Relaxed surfaces of Ba5Nb2O11 (Cmcm)

Miller indices refer to the conventional cell with roughly a = 6.1 Å, b = 10.5 Å, c = 18.2 Å. A slab's termination, or an adsorbate's site, needn't be the most stable one. Unless it was free, the lattice is the bulk crystal's, which may come from another functional.

A (001) slab (20 Ba, 8 Nb and 44 O atoms), relaxed in r2SCAN with the first 44 atoms held:
72
Lattice="6.0591 0 0 0 10.4674 0 0 0 34.1339" pbc="T T F"
Ba 3.03 1.746 12.483
O 0 1.947 12.483
O 1.344 4.235 12.483
O 4.715 4.235 12.483
Ba 0 6.98 12.483
O 3.03 7.181 12.483
O 1.685 9.469 12.483
O 4.374 9.469 12.483
Nb 0 3.498 13.951
Nb 3.03 8.731 13.951
Ba 0 0.005 14.516
Ba 3.03 5.239 14.516
O 0 5.173 14.823
O 3.03 10.407 14.823
O 1.424 2.684 14.91
O 4.635 2.684 14.91
O 1.606 7.918 14.91
O 4.453 7.918 14.91
Ba 3.03 1.729 16.68
Ba 0 6.963 16.68
O 0.749 0 17.067
O 5.31 0 17.067
O 2.28 5.234 17.067
O 3.779 5.234 17.067
Ba 0 3.505 17.454
Ba 3.03 8.738 17.454
O 1.606 2.55 19.224
O 4.453 2.55 19.224
O 1.424 7.784 19.224
O 4.635 7.784 19.224
O 3.03 0.06 19.311
O 0 5.294 19.311
Ba 3.03 5.228 19.618
Ba 0 10.462 19.618
Nb 3.03 1.736 20.183
Nb 0 6.97 20.183
O 1.685 0.999 21.65
O 4.374 0.999 21.65
O 3.03 3.287 21.65
Ba 0 3.487 21.65
O 1.344 6.233 21.65
O 4.715 6.233 21.65
O 0 8.52 21.65
Ba 3.03 8.721 21.65
O 0.748 10.23 7.987
O 5.312 10.23 7.987
Ba 0 7.78 8.301
Ba 3.03 1.339 8.377
O 1.479 2.68 10.086
O 4.58 2.68 10.086
O 0 5.202 10.11
O 1.592 7.827 10.154
O 4.467 7.827 10.154
O 3.03 10.433 10.291
Ba 0 0.112 10.563
Ba 3.03 5.201 10.634
Nb 0 3.523 10.916
Nb 3.03 8.698 11.017
Nb 0 7.003 23.116
Nb 3.03 1.711 23.218
Ba 0 0.033 23.499
Ba 3.03 5.121 23.571
O 0 5.268 23.843
O 3.03 0.032 24.024
O 1.551 2.554 24.048
O 4.509 2.554 24.048
O 1.437 7.874 23.98
O 4.622 7.874 23.98
Ba 0 3.895 25.757
Ba 3.03 7.921 25.833
O 2.282 5.471 26.147
O 3.777 5.471 26.147

A (001) slab (10 Ba, 4 Nb and 22 O atoms), relaxed in r2SCAN with the first 18 atoms held:
36
Lattice="6.0591 0 0 -3.0295 5.2337 0 0 0 33.7472" pbc="T T F"
Ba 3.03 1.746 12.483
O 0 1.947 12.483
O -1.344 4.235 12.483
O 1.344 4.235 12.483
Nb 0 3.498 13.951
Ba 0 0.005 14.516
O 0 5.173 14.823
O -1.424 2.684 14.91
O 1.424 2.684 14.91
Ba 3.03 1.729 16.68
O 0.749 0 17.067
O 5.31 0 17.067
Ba 0 3.505 17.454
O 1.606 2.55 19.224
O 4.453 2.55 19.224
O 3.03 0.06 19.311
Ba 3.03 5.228 19.618
Nb 3.03 1.736 20.183
O 0.677 0.359 7.83
O 5.382 0.359 7.83
Ba 3.03 1.615 8.354
O -1.483 2.662 10.143
O 1.483 2.662 10.143
O 0 5.202 10.222
Ba 3.03 5.215 10.468
Nb 0 3.472 10.96
Ba 0 3.495 21.557
O 1.69 0.999 21.69
O 4.369 0.999 21.69
O 3.03 3.304 21.656
Nb 3.03 1.773 23.177
Ba 0 0.012 23.476
O 3.03 0.088 24.026
O 1.562 2.644 23.997
O 4.497 2.644 23.997
Ba 0 3.511 25.736
